Relaxed structures: I4/mmm In(101) on R-3m SnSb2Te4(0001)

7 cells of In(101) on 4 of SnSb2Te4(0001), with [12-1] along [1-210]; the film is strained by −1.0% and −1.6% in the plane and +2.3% along its normal. The learned potential PET-MAD placed the film on the substrate, for up to three pairs of terminations. DFT then relaxed up to 6 Å on each side of the interface, with the rest of the substrate held and the rest of the film rigid, and the same atoms of each slab alone.

The interface (In35Sb16Sn8Te32), relaxed in r2SCAN+rVV10:
91
Lattice="8.6659 0 0 -4.3329 7.5049 0 0 0 53.76" pbc="T T F"
Te 2.168 1.255 7.397
Te 6.501 1.255 7.397
Te 0.002 5.007 7.397
Te 4.335 5.007 7.397
Sb 0.004 0.007 9.062
Sb 4.337 0.007 9.062
Sb -2.162 3.759 9.062
Sb 2.171 3.759 9.062
Te -0.002 2.504 11.046
Te 4.331 2.504 11.046
Te -2.168 6.256 11.046
Te 2.165 6.256 11.046
Sn 2.167 1.251 12.919
Sn 6.499 1.251 12.919
Sn 0 5.003 12.919
Sn 4.333 5.003 12.919
Te 0 0 14.799
Te 4.333 0 14.799
Te -2.167 3.752 14.799
Te 2.166 3.752 14.799
Sb 0 2.502 16.774
Sb 4.333 2.502 16.774
Sb -2.167 6.254 16.774
Sb 2.167 6.254 16.774
Te 2.167 1.251 18.432
Te 6.499 1.251 18.432
Te 0 5.003 18.432
Te 4.333 5.003 18.432
Te 0 0 21.509
Te 4.333 0 21.509
Te -2.167 3.752 21.509
Te 2.166 3.752 21.509
Sb 0 2.502 23.166
Sb 4.333 2.502 23.166
Sb -2.167 6.254 23.166
Sb 2.167 6.254 23.166
Te 2.167 1.251 25.141
Te 6.499 1.251 25.141
Te 0 5.003 25.141
Te 4.333 5.003 25.141
Sn 0 0 27.022
Sn 4.333 0 27.022
Sn -2.167 3.752 27.022
Sn 2.166 3.752 27.022
Te 0.004 2.496 28.916
Te 4.341 2.494 28.911
Te 2.174 6.242 28.911
Te -2.158 6.25 28.915
Sb 2.121 1.271 30.845
Sb 4.34 5.033 30.843
Sb 6.473 1.234 30.857
Sb -0.021 5.003 30.892
Te 2.19 3.737 32.551
Te 6.508 3.728 32.582
Te -4.317 7.493 32.596
Te 0.02 7.495 32.575
In 1.997 0.437 35.543
In 7.525 1.516 35.518
In 4.446 2.568 35.471
In 1.288 3.627 35.616
In -1.721 4.801 35.629
In 3.835 5.749 35.576
In 0.801 6.822 35.639
In -0.056 0.221 38.221
In 5.5 1.311 38.275
In 2.405 2.413 38.294
In -0.72 3.447 38.319
In 4.893 4.507 38.284
In -1.308 6.725 38.322
In 1.779 5.599 38.352
In 6.486 0.037 40.971
In 3.391 1.109 40.971
In 0.296 2.181 40.971
In 5.867 3.253 40.971
In 2.772 4.325 40.971
In -0.323 5.398 40.971
In -3.418 6.47 40.971
In 1.524 0.757 43.654
In 7.094 1.829 43.654
In 3.999 2.901 43.654
In 0.904 3.973 43.654
In -2.191 5.045 43.654
In 3.38 6.117 43.654
In 0.286 7.19 43.654
In 8.33 0.412 46.387
In 5.236 1.484 46.387
In 2.14 2.556 46.387
In -0.954 3.629 46.387
In 4.616 4.701 46.387
In 1.521 5.773 46.387
In -1.573 6.845 46.387

The strained slab of I4/mmm In(101) alone (In35), relaxed in r2SCAN+rVV10:
35
Lattice="8.6659 0 0 -4.3329 7.5049 0 0 0 24" pbc="T T F"
In 2.017 0.431 6.654
In 7.587 1.503 6.655
In 4.492 2.575 6.653
In 1.397 3.647 6.653
In -1.698 4.72 6.653
In 3.874 5.791 6.653
In 0.78 6.864 6.653
In 0.05 0.165 9.337
In 5.621 1.237 9.337
In 2.526 2.309 9.337
In -0.569 3.382 9.337
In 5.002 4.453 9.336
In 1.907 5.526 9.336
In -1.187 6.598 9.336
In 3.715 0.922 11.996
In 0.62 1.995 11.996
In 6.191 3.067 11.996
In 3.096 4.139 11.996
In 0.001 5.211 11.996
In -3.094 6.283 11.996
In 2.477 7.355 11.996
In 1.847 0.57 14.68
In 7.418 1.642 14.68
In 4.323 2.714 14.68
In 1.228 3.786 14.68
In -1.867 4.859 14.68
In 3.704 5.931 14.68
In 0.609 7.003 14.68
In -0.012 0.226 17.413
In 5.559 1.298 17.413
In 2.464 2.37 17.413
In -0.631 3.442 17.413
In 4.94 4.514 17.413
In 1.845 5.586 17.413
In -1.25 6.658 17.413
